Relaxed crystal structures

LiV2F5 (I41/amd), relaxed in r2SCAN+U:
{"group": "I4_1/amd", "origin": 2, "cell": {"a": 5.776, "c": 12.931}, "sites": [["Li", "4b", 0, 0.25, 0.375], ["V", "8c", 0, 0, 0], ["F", "4a", 0, 0.75, 0.125], ["F", "16h", 0, 0.5213, 0.301]]}

RbVF3 (Fd-3m), relaxed in r2SCAN+U:
{"group": "Fd-3m", "origin": 2, "cell": {"a": 11.002}, "sites": [["Rb", "16d", 0.5, 0.5, 0.5], ["V", "16c", 0, 0, 0], ["F", "48f", 0.3221, 0.125, 0.125]]}
